Relaxed crystal structures

Mg5CoO6 (C2/m), relaxed in PBE+U:
{"group": "C2/m", "cell": {"a": 5.22, "b": 9.046, "c": 5.224, "beta": 109.53}, "sites": [["Co", "2b", 0, 0.5, 0], ["Mg", "4g", 0, 0.1675, 0], ["Mg", "2c", 0, 0, 0.5], ["Mg", "4h", 0, 0.665, 0.5], ["O", "4i", 0.2465, 0, 0.2537], ["O", "8j", 0.2529, 0.3312, 0.2523]]}

CoGe(BO3)2 (R-3), relaxed in PBE+U:
{"group": "R-3", "cell": {"a": 4.64, "c": 14.625}, "sites": [["Co", "3a", 0, 0, 0], ["Ge", "3b", 0, 0, 0.5], ["B", "6c", 0, 0, 0.2417], ["O", "18f", 0.2863, -0.023, 0.2438]]}

Mg5CoO6 (C2/m), relaxed in r2SCAN+U:
{"group": "C2/m", "cell": {"a": 5.164, "b": 8.935, "c": 5.163, "beta": 109.48}, "sites": [["Co", "2b", 0, 0.5, 0], ["Mg", "4g", 0, 0.1667, 0], ["Mg", "2c", 0, 0, 0.5], ["Mg", "4h", 0, 0.6654, 0.5], ["O", "4i", 0.2466, 0, 0.2536], ["O", "8j", 0.253, 0.3313, 0.2522]]}
